Relaxed surfaces of YGa (Cmcm)

Miller indices refer to the conventional cell with roughly a = 4.3 Å, b = 10.9 Å, c = 4.1 Å. A slab's termination, or an adsorbate's site, needn't be the most stable one. Unless it was free, the lattice is the bulk crystal's, which may come from another functional.

A (111) slab (6 Ga and 6 Y atoms, net moment 1.4 μB), relaxed in r2SCAN:
12
Lattice="5.8493 0 0 1.5951 5.717 0 0 0 22.0232" pbc="T T F"
Ga 5.803 0.447 7.79
Y 1.38 3.175 7.921
Y 4.465 5.484 8.504
Ga 4.328 2.403 8.565
Ga 5.779 3.438 10.493
Y 5.67 0.398 10.792
Y 2.838 2.658 11.232
Ga 4.324 5.335 11.53
Ga 4.181 0.653 13.459
Y 5.638 3.289 13.519
Y 2.874 5.598 14.102
Ga 2.706 2.609 14.233

A (111) slab with N added as an adsorbate (12 Ga, 1 N and 12 Y atoms, net moment 2.1 μB), relaxed in r2SCAN with the first 12 atoms held:
25
Lattice="-4.2542 5.717 0 -7.4444 -5.717 0 0 0 22.0232" pbc="T T F"
Ga -7.491 -5.27 6.54
Ga -5.896 0.447 6.54
Y -6.064 -2.542 6.671
Y -4.469 3.175 6.671
Ga -8.966 -3.314 7.315
Y -8.828 -0.233 7.254
Y -2.979 -0.233 7.254
Ga -7.371 2.403 7.315
Ga -7.515 -2.279 9.243
Ga -5.919 3.438 9.243
Y -7.624 -5.319 9.542
Y -6.028 0.398 9.542
Y -2.995 2.619 9.987
Ga -8.926 -0.403 10.24
Y -4.685 -3.133 10.27
Ga -3.144 -0.456 10.317
Y -7.666 -2.405 12.242
Ga -7.254 0.556 12.235
Ga -1.636 0.668 12.188
Y -5.859 3.358 12.242
N -5.808 -3.507 12.273
Y -10.318 0.091 12.776
Y -4.443 -0.115 12.925
Ga -3.112 2.601 13.023
Ga -4.193 -3.132 13.311

A (111) slab with N added as an adsorbate (12 Ga, 1 N and 12 Y atoms, net moment 1.7 μB), relaxed in r2SCAN with the first 12 atoms held:
25
Lattice="-4.2542 5.717 0 -7.4444 -5.717 0 0 0 22.0232" pbc="T T F"
Ga -7.491 -5.27 6.54
Ga -5.896 0.447 6.54
Y -6.064 -2.542 6.671
Y -4.469 3.175 6.671
Ga -8.966 -3.314 7.315
Y -8.828 -0.233 7.254
Y -2.979 -0.233 7.254
Ga -7.371 2.403 7.315
Ga -7.515 -2.279 9.243
Ga -5.919 3.438 9.243
Y -7.624 -5.319 9.542
Y -6.028 0.398 9.542
Y -4.642 -3.085 9.95
Y -2.998 2.614 9.992
Ga -3.114 -0.45 10.238
Ga -9.029 -0.427 10.245
N -5.982 0.968 11.721
Ga -1.695 0.622 12.16
Y -6.071 3.112 12.215
Y -7.707 -2.482 12.275
Ga -7.796 0.571 12.37
Y -10.51 -0.198 12.875
Y -4.534 -0.093 12.867
Ga -4.885 -3.102 12.96
Ga -3.064 2.62 13.092

A (111) slab (12 Ga and 12 Y atoms, net moment 2.9 μB), relaxed in r2SCAN with the first 12 atoms held:
24
Lattice="-4.2542 5.717 0 -7.4444 -5.717 0 0 0 22.0232" pbc="T T F"
Ga -7.491 -5.27 6.54
Ga -5.896 0.447 6.54
Y -6.064 -2.542 6.671
Y -4.469 3.175 6.671
Ga -8.966 -3.314 7.315
Y -8.828 -0.233 7.254
Y -2.979 -0.233 7.254
Ga -7.371 2.403 7.315
Ga -7.515 -2.279 9.243
Ga -5.919 3.438 9.243
Y -7.624 -5.319 9.542
Y -6.028 0.398 9.542
Y -4.606 -3.057 9.978
Y -3.011 2.66 9.977
Ga -8.968 -0.38 10.278
Ga -3.119 -0.381 10.279
Ga -7.519 0.65 12.209
Ga -1.669 0.65 12.208
Y -7.656 -2.431 12.27
Y -6.062 3.285 12.271
Y -10.424 -0.12 12.845
Y -4.575 -0.118 12.842
Ga -4.736 -3.107 12.981
Ga -3.141 2.611 12.979
